Relaxed surfaces of Ti3W13 (R-3m)

Miller indices refer to the conventional cell with roughly a = 4.5 Å, c = 43.8 Å. A slab's termination, or an adsorbate's site, needn't be the most stable one. Unless it was free, the lattice is the bulk crystal's, which may come from another functional.

A (11-20) slab (15 Ti and 65 W atoms), relaxed in r2SCAN:
80
Lattice="7.7392 0 0 2.5797 14.6134 0 0 0 23.6764" pbc="T T F"
Ti 0 0 7.309
Ti 5.15 4.577 7.298
Ti 5.169 10.037 7.298
W 2.594 0.961 7.422
W 2.545 3.628 7.427
W 7.747 5.503 7.414
W 5.159 7.307 7.404
W 2.572 9.11 7.414
W 7.774 10.986 7.427
W 7.725 13.652 7.422
W 5.171 1.741 7.467
W 7.716 2.827 7.457
W 2.589 6.37 7.469
W 7.73 8.243 7.469
W 2.603 11.786 7.457
W 5.148 12.873 7.467
Ti 3.87 0 9.607
W 6.445 0.914 9.595
W 1.283 1.792 9.594
W 3.872 2.785 9.593
W 6.448 3.657 9.592
Ti 1.286 4.577 9.61
W 3.867 5.484 9.591
W 6.438 6.369 9.596
W 1.29 7.307 9.597
W 3.881 8.244 9.596
W 6.452 9.129 9.591
Ti 9.033 10.037 9.61
W 3.871 10.957 9.592
W 6.447 11.828 9.593
W 9.036 12.822 9.594
W 3.873 13.699 9.595
Ti 0 0 11.838
W 2.578 0.934 11.838
W 5.162 1.786 11.838
W 7.73 2.788 11.838
W 2.579 3.642 11.838
Ti 5.154 4.578 11.838
W 7.739 5.492 11.838
W 2.584 6.379 11.838
W 5.159 7.307 11.838
W 7.735 8.235 11.838
W 2.58 9.122 11.838
Ti 5.165 10.036 11.838
W 7.74 10.972 11.838
W 2.589 11.826 11.838
W 5.157 12.827 11.838
W 7.741 13.679 11.838
Ti 3.87 0 14.069
W 6.445 0.914 14.081
W 1.283 1.792 14.083
W 3.872 2.785 14.084
W 6.448 3.657 14.084
Ti 1.286 4.577 14.066
W 3.867 5.484 14.085
W 6.438 6.369 14.08
W 1.29 7.307 14.08
W 3.881 8.244 14.08
W 6.452 9.129 14.085
Ti 9.033 10.037 14.066
W 3.871 10.957 14.084
W 6.447 11.828 14.084
W 9.036 12.822 14.083
W 3.873 13.699 14.081
W 5.171 1.741 16.21
W 7.716 2.827 16.219
W 2.545 3.628 16.249
W 2.589 6.37 16.208
W 7.73 8.243 16.208
W 7.774 10.986 16.249
W 2.603 11.786 16.219
W 5.148 12.873 16.21
W 2.594 0.961 16.255
W 7.747 5.503 16.263
W 5.159 7.307 16.272
W 2.572 9.11 16.263
W 7.725 13.652 16.255
Ti 0 0 16.367
Ti 5.15 4.577 16.379
Ti 5.169 10.037 16.379

A (1 0 -1 16) slab (15 Ti and 65 W atoms), relaxed in r2SCAN:
80
Lattice="4.4682 0 0 0 25.2878 0 0 0 23.7668" pbc="T T F"
Ti 0 4.754 7.348
Ti 0 14.191 7.35
W 2.234 12.592 7.449
Ti 2.234 22.117 7.358
W 0 23.748 7.45
W 0 1.626 7.47
W 2.234 3.124 7.467
W 2.234 6.368 7.461
W 0 7.911 7.536
W 2.234 9.501 7.461
W 0 11.076 7.484
W 2.234 15.824 7.463
W 0 17.346 7.542
W 2.234 18.994 7.475
W 0 20.492 7.464
W 2.234 25.265 7.544
W 2.234 1.593 9.64
W 2.234 4.775 9.586
W 0 9.49 9.645
W 0 12.646 9.619
W 2.234 14.232 9.61
W 0 15.791 9.649
W 0 18.969 9.641
W 0 22.153 9.585
Ti 0 0.004 9.653
W 0 3.139 9.658
W 0 6.307 9.656
Ti 2.234 7.906 9.661
W 2.234 11.044 9.66
Ti 2.234 17.381 9.664
W 2.234 20.518 9.655
W 2.234 23.69 9.653
W 2.234 0.031 11.861
W 0 1.565 11.902
Ti 2.234 3.158 11.883
W 0 4.752 11.865
W 2.234 6.285 11.906
W 0 7.93 11.865
W 2.234 9.47 11.907
Ti 0 11.062 11.887
W 2.234 12.652 11.871
W 0 14.208 11.883
W 2.234 15.802 11.883
W 0 17.396 11.883
W 2.234 18.952 11.895
Ti 0 20.541 11.879
W 2.234 22.134 11.86
W 0 23.674 11.902
W 0 0.009 14.111
W 0 3.177 14.109
W 2.234 4.723 14.127
Ti 0 6.312 14.114
W 2.234 7.914 14.114
W 2.234 11.086 14.112
W 0 12.635 14.126
Ti 2.234 14.223 14.103
W 0 15.813 14.118
W 0 18.958 14.148
W 2.234 20.559 14.107
W 0 22.113 14.122
Ti 2.234 23.698 14.106
W 2.234 1.541 14.18
W 0 9.451 14.182
W 2.234 17.372 14.156
W 2.234 6.339 16.223
W 0 14.257 16.224
W 0 23.693 16.231
W 2.234 3.192 16.3
W 0 4.69 16.297
W 0 7.856 16.317
W 0 11.112 16.303
W 2.234 12.61 16.292
W 2.234 15.78 16.303
W 2.234 19.012 16.317
W 0 20.528 16.283
W 2.234 22.103 16.306
W 2.234 25.236 16.306
Ti 0 1.562 16.419
Ti 2.234 9.487 16.409
Ti 0 17.413 16.417

A (0001) slab (3 Ti and 13 W atoms), relaxed in r2SCAN with the first 6 atoms held:
16
Lattice="4.4682 0 0 -2.2341 3.8696 0 0 0 28.4218" pbc="T T F"
Ti 2.234 1.29 11.947
W 0 0 12.858
W 0 2.58 13.745
W 2.234 1.29 14.677
W 0 0 15.608
W 0 2.58 16.496
Ti 0 0 7.494
W 0 2.58 8.38
W 2.234 1.29 9.093
W 0 0 10.152
W 0 2.58 10.985
Ti 2.234 1.29 17.429
W 0 0 18.35
W 0 2.58 19.272
W 2.234 1.29 20.11
W 0 0 20.846

A (10-11) slab (9 Ti and 39 W atoms), relaxed in r2SCAN with the first 18 atoms held:
48
Lattice="4.4682 0 0 -2.2341 14.6702 0 0 0 26.0657" pbc="T T F"
W 2.234 13.969 10.986
W 2.234 11.271 11.225
W 2.234 8.547 11.465
W 2.234 5.807 11.707
W 2.234 3.12 11.944
Ti 2.234 0.34 12.189
W 0 12.231 12.435
W 0 9.544 12.672
W 0 6.804 12.914
W 0 4.079 13.154
W 0 1.382 13.392
W 2.234 13.352 13.631
Ti 2.234 10.565 13.877
W 2.234 7.845 14.117
Ti 2.234 5.126 14.357
W 2.234 2.339 14.603
W 0 14.309 14.841
W 0 11.612 15.079
W 0 10.853 7.642
W 0 8.112 7.814
W 0 5.4 8.003
W 0 2.73 8.277
Ti 2.234 14.581 8.349
W 2.234 11.837 8.689
W 2.234 9.163 8.801
W 2.234 6.442 9.057
W 2.234 3.754 9.278
W 2.234 1.07 9.504
W 0 13.035 9.708
Ti 0 10.211 10.038
W 0 7.501 10.261
Ti 0 4.793 10.484
W 0 2.006 10.722
W 0 8.893 15.33
W 0 6.138 15.565
W 0 3.464 15.815
Ti 0 0.694 16.028
W 2.234 12.532 16.352
W 2.234 9.848 16.572
W 2.234 7.122 16.751
W 2.234 4.432 17.05
W 2.234 1.74 17.253
W 0 13.743 17.37
Ti 0 11.009 17.725
W 0 8.249 17.776
Ti 0 5.588 18.189
W 0 2.723 18.252
W 0 0.051 18.424

A (11-23) slab (15 Ti and 65 W atoms), relaxed in r2SCAN with the first 30 atoms held:
80
Lattice="7.7392 0 0 -1.2899 14.7832 0 0 0 25.6294" pbc="T T F"
W 3.87 10.51 10.815
W 6.449 11.35 10.944
W 1.29 12.349 11.096
W 3.87 13.187 11.224
Ti 6.449 14.108 11.365
W 2.58 0.246 11.506
W 5.159 1.083 11.634
W 0 2.083 11.787
W 2.58 2.923 11.915
Ti 5.159 3.849 12.057
W 0 4.749 12.195
W 2.58 5.627 12.329
W 5.159 6.548 12.469
W 0 7.468 12.61
W 2.58 8.346 12.744
Ti 5.159 9.246 12.882
W 0 10.172 13.024
W 2.58 11.012 13.152
W 5.159 12.012 13.305
W 0 12.849 13.433
Ti 2.58 13.77 13.574
W 5.159 14.691 13.714
W 1.29 0.746 13.843
W 3.87 1.745 13.995
W 6.449 2.585 14.124
Ti 1.29 3.512 14.265
W 3.87 4.412 14.403
W 6.449 5.289 14.537
W 1.29 6.21 14.678
W 3.87 7.131 14.819
W 0.008 2.875 7.587
Ti 5.112 4.577 7.642
W 2.458 3.687 7.7
W -0.042 5.447 7.853
W 2.559 6.324 8.03
W 5.141 7.22 8.085
W -0.016 8.165 8.301
W 2.565 9.023 8.373
Ti 5.165 9.923 8.4
W 0.029 10.856 8.663
W 2.595 11.635 8.811
W 5.136 12.691 8.977
W -0.045 13.487 9.056
Ti 2.565 14.428 9.073
W 6.466 0.557 9.297
W 1.303 1.402 9.427
W 3.871 2.408 9.574
W 6.458 3.259 9.694
Ti 1.291 4.195 9.878
W 3.873 5.089 9.99
W 6.431 5.971 10.131
W 1.283 6.904 10.269
W 3.875 7.821 10.401
W 6.447 8.696 10.53
Ti 1.293 9.592 10.685
W 6.452 8.006 14.961
Ti 1.297 8.902 15.079
W 3.874 9.81 15.236
W 6.454 10.665 15.357
W 1.304 11.648 15.501
W 3.863 12.517 15.632
Ti 6.442 13.425 15.753
W 1.277 14.356 15.925
W 5.158 0.422 16.053
W -0.017 1.432 16.202
W 2.549 2.279 16.338
Ti 5.168 3.193 16.564
W 0.038 4.113 16.584
W 2.602 4.969 16.654
W 5.158 5.889 16.857
W -0.011 6.813 16.937
W 2.574 7.668 17.117
Ti 5.178 8.545 17.363
W 0.053 9.494 17.379
W 2.618 10.302 17.479
W 5.181 11.345 17.616
W 0.031 12.134 17.763
W 5.259 13.94 17.932
Ti 2.624 13.047 17.965
W -0.008 14.746 18.021

A (1 0 -1 10) slab (12 Ti and 52 W atoms), relaxed in r2SCAN:
64
Lattice="4.4682 0 0 0 19.4917 0 0 0 27.056" pbc="T T F"
Ti 0 18.571 7.493
W 2.234 0.667 7.857
W 0 2.053 8.239
W 2.234 3.684 8.536
W 0 13.492 8.676
W 0 5.111 8.871
W 2.234 14.959 8.946
Ti 2.234 6.696 9.126
W 0 16.424 9.215
W 2.234 18.005 9.463
W 0 8.257 9.599
W 0 0.014 9.923
W 2.234 9.704 10.005
Ti 2.234 1.558 10.286
W 0 11.302 10.252
W 2.234 12.791 10.531
W 0 3.124 10.638
W 2.234 4.624 11.01
Ti 0 14.376 10.992
W 0 6.225 11.318
W 2.234 15.91 11.344
W 2.234 7.697 11.724
W 0 17.436 11.721
Ti 0 9.249 12.078
W 2.234 18.985 12.07
W 2.234 10.794 12.428
W 0 1.055 12.45
W 2.234 2.578 12.817
W 0 12.281 12.791
W 2.234 13.887 13.129
Ti 0 4.122 13.171
W 2.234 5.677 13.524
W 0 15.382 13.532
W 0 7.171 13.927
Ti 2.234 16.937 13.885
W 0 18.48 14.239
W 2.234 8.778 14.265
W 2.234 0.511 14.606
W 0 10.265 14.628
W 0 2.073 14.986
Ti 2.234 11.809 14.978
W 2.234 3.622 15.335
W 0 13.361 15.332
W 0 5.148 15.712
W 2.234 14.834 15.738
W 0 16.434 16.046
Ti 2.234 6.683 16.064
W 2.234 17.934 16.418
W 0 8.268 16.525
Ti 0 0.009 16.77
W 2.234 9.757 16.804
W 2.234 1.553 17.133
W 0 11.355 17.051
W 2.234 12.802 17.457
W 0 3.054 17.593
W 2.234 4.635 17.841
Ti 0 14.362 17.93
W 0 6.1 18.11
W 2.234 15.947 18.185
W 2.234 7.567 18.38
W 0 17.375 18.52
W 2.234 19.005 18.817
W 0 0.899 19.199
Ti 2.234 2.487 19.563

A (10-17) slab (12 Ti and 52 W atoms), relaxed in r2SCAN with the first 24 atoms held:
64
Lattice="4.4682 0 0 -2.2341 17.1778 0 0 0 27.6965" pbc="T T F"
W 2.234 15.437 11.478
W 2.234 10.169 11.7
W 2.234 4.903 11.921
W 0 16.838 12.129
W 0 11.64 12.308
W 0 6.442 12.487
W 0 1.198 12.694
W 2.234 13.11 12.916
W 2.234 7.842 13.138
W 2.234 2.597 13.346
W 0 14.543 13.546
Ti 0 9.318 13.743
Ti 0 4.068 13.954
Ti 2.234 15.996 14.165
W 2.234 10.77 14.361
W 2.234 5.538 14.561
W 2.234 0.294 14.77
W 0 12.203 14.992
W 0 6.937 15.213
W 0 1.694 15.42
W 2.234 13.674 15.6
W 2.234 8.476 15.779
W 2.234 3.232 15.986
W 0 15.144 16.207
Ti 0 0.034 7.522
Ti 2.234 11.968 7.701
W 2.234 6.798 8.032
W 2.234 1.556 8.112
W 0 13.471 8.309
W 0 8.196 8.545
W 0 2.869 8.711
W 2.234 14.789 8.898
W 2.234 9.592 9.055
W 2.234 4.406 9.226
W 0 16.371 9.333
W 0 11.105 9.563
W 0 5.799 9.757
W 0 0.557 10.052
W 2.234 12.5 10.249
Ti 2.234 7.281 10.466
Ti 2.234 2.036 10.649
Ti 0 13.957 10.857
W 0 8.731 11.07
W 0 3.509 11.271
W 0 9.875 16.432
W 0 4.643 16.637
W 2.234 16.581 16.838
Ti 2.234 11.35 17.044
Ti 2.234 6.103 17.241
Ti 2.234 0.857 17.44
W 0 12.81 17.656
W 0 7.589 17.936
W 0 2.315 18.159
W 2.234 14.21 18.337
W 2.234 8.975 18.472
W 2.234 3.751 18.663
W 0 15.723 18.85
W 0 10.518 18.995
W 0 5.212 19.149
W 2.234 17.117 19.364
W 2.234 11.841 19.576
W 2.234 6.592 19.674
W 2.234 1.351 19.866
Ti 0 13.356 20.198

A (11-26) slab (15 Ti and 65 W atoms), relaxed in r2SCAN:
80
Lattice="7.7392 0 0 2.5797 15.2812 0 0 0 25.9271" pbc="T T F"
W 7.73 2.742 7.613
W 2.449 3.543 7.839
Ti 5.105 4.405 7.906
W 7.691 5.25 8.238
W 9.009 12.998 8.385
W 2.553 6.081 8.526
W 3.748 13.771 8.598
W 5.138 6.955 8.703
Ti 6.401 14.64 8.677
W 6.424 0.227 8.999
W 7.704 7.871 9.041
W 1.28 1.064 9.249
W 2.53 8.704 9.223
Ti 5.145 9.592 9.351
W 3.867 2.009 9.509
W 7.763 10.475 9.725
W 6.453 2.837 9.764
W 2.595 11.291 9.993
Ti 1.29 3.729 10.078
W 3.87 4.591 10.311
W 5.165 12.275 10.286
W 7.753 13.094 10.539
W 6.431 5.446 10.573
W 1.282 6.348 10.835
Ti 2.598 13.978 10.844
W 3.875 7.241 11.081
W 5.176 14.863 11.097
W 6.444 8.092 11.324
W 5.151 0.407 11.368
Ti 9.036 8.949 11.601
W 7.736 1.359 11.673
W 3.882 9.842 11.844
W 2.581 2.163 11.921
W 6.447 10.662 12.1
Ti 5.149 3.064 12.198
W 9.032 11.612 12.42
W 7.733 3.937 12.453
W 2.585 4.791 12.699
W 3.875 12.428 12.683
W 5.159 5.681 12.964
Ti 6.449 13.321 12.964
W 7.733 6.571 13.228
W 9.024 14.215 13.244
W 2.586 7.425 13.474
W 3.867 15.031 13.507
Ti 5.17 8.298 13.729
W 3.871 0.7 13.827
W 7.737 9.199 14.006
W 6.437 1.52 14.083
Ti 1.283 2.413 14.326
W 2.583 10.003 14.254
W 3.875 3.269 14.603
W 5.168 10.955 14.559
W 6.444 4.121 14.846
W 7.723 11.78 14.83
W 1.298 5.014 15.092
Ti 2.562 12.665 15.083
W 3.888 5.915 15.354
W 5.146 13.549 15.388
W 6.448 6.771 15.616
W 7.734 14.368 15.641
Ti 1.289 7.632 15.849
W 7.724 0.07 15.934
W 2.556 0.887 16.202
W 3.866 8.524 16.163
W 6.452 9.353 16.418
Ti 5.174 1.77 16.576
W 7.789 2.658 16.704
W 9.039 10.298 16.679
W 2.615 3.491 16.886
W 3.895 11.135 16.928
W 5.181 4.406 17.224
Ti 6.498 12.003 17.25
W 9.151 12.872 17.329
W 7.766 5.281 17.401
W 3.889 13.645 17.542
W 2.628 6.112 17.689
Ti 5.214 6.956 18.021
W 7.87 7.819 18.088
W 2.589 8.619 18.314

A (10-17) slab (24 Ti and 104 W atoms), relaxed in r2SCAN:
128
Lattice="4.4682 0 0 0 34.3555 0 0 0 27.9077" pbc="T T F"
Ti 0 0.032 7.522
Ti 2.234 11.949 7.712
Ti 0 29.149 7.701
W 2.234 6.802 8.035
W 0 23.971 8.039
W 2.234 1.553 8.11
W 0 18.731 8.221
W 0 13.465 8.329
W 2.234 30.649 8.309
W 2.234 25.378 8.547
W 0 8.197 8.552
W 0 2.866 8.711
W 2.234 20.106 8.751
W 2.234 14.789 8.906
W 0 31.967 8.898
W 2.234 9.588 9.066
W 0 26.771 9.057
W 2.234 4.409 9.22
W 0 21.568 9.237
W 2.234 33.55 9.333
W 0 16.339 9.416
W 0 11.101 9.578
W 2.234 28.283 9.562
W 2.234 23.001 9.746
W 0 5.8 9.756
W 2.234 17.726 9.956
W 0 0.556 10.054
W 0 29.68 10.25
W 2.234 12.499 10.256
Ti 2.234 7.282 10.471
Ti 0 24.459 10.467
Ti 2.234 2.035 10.646
Ti 0 19.214 10.655
Ti 0 13.962 10.858
Ti 2.234 31.135 10.857
W 0 8.727 11.082
W 2.234 25.909 11.073
W 0 3.509 11.267
W 2.234 20.67 11.266
W 2.234 15.438 11.462
W 0 32.615 11.48
W 2.234 10.167 11.712
W 0 27.349 11.697
W 2.234 4.908 11.902
W 0 22.085 11.904
W 0 16.845 12.093
W 2.234 34.016 12.122
W 0 11.633 12.306
W 2.234 28.814 12.298
W 0 6.437 12.503
W 2.234 23.611 12.492
W 0 1.198 12.708
W 2.234 18.373 12.696
W 2.234 13.11 12.925
W 0 30.288 12.921
W 2.234 7.841 13.148
W 0 25.021 13.143
W 2.234 2.601 13.341
W 0 19.777 13.336
W 0 14.547 13.536
W 2.234 31.719 13.546
Ti 0 9.314 13.765
Ti 2.234 26.497 13.753
Ti 0 4.066 13.948
Ti 2.234 21.248 13.96
Ti 2.234 15.999 14.142
Ti 0 33.172 14.155
W 2.234 10.767 14.372
W 0 27.95 14.361
W 2.234 5.536 14.572
W 0 22.712 14.567
W 2.234 0.293 14.765
W 0 17.472 14.76
W 0 12.203 14.983
W 2.234 29.381 14.987
W 0 6.941 15.212
W 2.234 24.115 15.2
W 0 1.702 15.415
W 2.234 18.877 15.405
W 2.234 13.68 15.602
W 0 30.855 15.609
W 2.234 8.468 15.815
W 0 25.653 15.786
W 2.234 3.228 16.004
W 0 20.406 16.005
W 0 15.146 16.195
W 2.234 32.32 16.211
W 0 9.875 16.445
W 2.234 27.054 16.428
W 0 4.643 16.642
W 2.234 21.805 16.641
W 2.234 16.587 16.825
W 0 33.76 16.834
Ti 2.234 11.352 17.05
Ti 0 28.534 17.051
Ti 2.234 6.1 17.253
Ti 0 23.278 17.261
Ti 2.234 0.855 17.44
Ti 0 18.032 17.436
W 0 12.815 17.651
W 2.234 29.989 17.658
W 2.234 24.757 17.853
W 0 7.588 17.952
W 0 2.313 18.162
W 2.234 19.514 18.152
W 2.234 14.213 18.33
W 0 31.386 18.346
W 2.234 8.975 18.491
W 0 26.119 18.575
W 2.234 3.746 18.671
W 0 20.905 18.688
W 0 15.726 18.842
W 2.234 32.899 18.851
W 0 10.525 19.002
W 2.234 27.702 19.01
W 0 5.207 19.157
W 2.234 22.447 19.197
W 2.234 17.116 19.356
W 0 34.291 19.361
W 2.234 11.849 19.579
W 0 29.02 19.599
W 2.234 6.582 19.687
W 0 23.761 19.798
W 2.234 1.342 19.869
W 0 18.511 19.872
Ti 0 13.364 20.196
Ti 2.234 30.52 20.206
Ti 2.234 25.282 20.385
